Relaxed structures from a DFT study of perovskite SrTiO3 with 1 Ba for Sr in 4 formula units; (110) film at -2% biaxial strain

They can include metastable forms, forms that only their symmetry keeps from distorting, and reference structures, such as a clean host or a free molecule. Many lattices were held, and may come from another functional. Learned potentials proposed many of the starting structures, and made any amorphous part.

A crystal, started in the perovskite structure (BaSr3Ti4O12), relaxed in PBEsol while clamped as a (110) film:
{"group": "Pmm2", "cell": {"a": 5.43, "b": 7.679, "c": 5.619}, "sites": [["Ba", "1c", 0.5, 0, 0.9962], ["O", "1a", 0, 0, 0.9851], ["O", "1b", 0, 0.5, 0.0303], ["O", "1c", 0.5, 0, 0.5203], ["O", "1d", 0.5, 0.5, 0.4835], ["O", "4i", 0.2468, 0.2436, 0.2587], ["O", "4i", 0.2493, 0.2648, 0.7549], ["Sr", "1a", 0, 0, 0.4922], ["Sr", "1b", 0, 0.5, 0.4901], ["Sr", "1d", 0.5, 0.5, 0.9951], ["Ti", "2g", 0, 0.2529, 0.9882], ["Ti", "2h", 0.5, 0.2516, 0.489]]}

A crystal, started in the perovskite structure (BaSr3Ti4O12), relaxed in r2SCAN+rVV10 while clamped as a (110) film:
{"group": "Pmm2", "cell": {"a": 5.439, "b": 7.691, "c": 5.625}, "sites": [["Ba", "1c", 0.5, 0, 0.9969], ["O", "1a", 0, 0, 0.0077], ["O", "1b", 0, 0.5, 0.009], ["O", "1c", 0.5, 0, 0.505], ["O", "1d", 0.5, 0.5, 0.5083], ["O", "4i", 0.2475, 0.2547, 0.753], ["O", "4i", 0.2483, 0.2541, 0.2573], ["Sr", "1a", 0, 0, 0.4917], ["Sr", "1b", 0, 0.5, 0.4923], ["Sr", "1d", 0.5, 0.5, 0.9926], ["Ti", "2g", 0, 0.2524, 0.9889], ["Ti", "2h", 0.5, 0.2523, 0.4896]]}

A crystal, started in the perovskite structure (BaSr3Ti4O12), relaxed in LDA while clamped as a (110) film:
{"group": "Pmm2", "cell": {"a": 5.376, "b": 7.603, "c": 5.562}, "sites": [["Ba", "1c", 0.5, 0, 0.9984], ["O", "1a", 0, 0, 0.9721], ["O", "1b", 0, 0.5, 0.033], ["O", "1c", 0.5, 0, 0.522], ["O", "1d", 0.5, 0.5, 0.4694], ["O", "4i", 0.2458, 0.2403, 0.2563], ["O", "4i", 0.25, 0.2685, 0.7522], ["Sr", "1a", 0, 0, 0.4978], ["Sr", "1b", 0, 0.5, 0.4939], ["Sr", "1d", 0.5, 0.5, 0.0003], ["Ti", "2g", 0, 0.2527, 0.995], ["Ti", "2h", 0.5, 0.252, 0.4953]]}
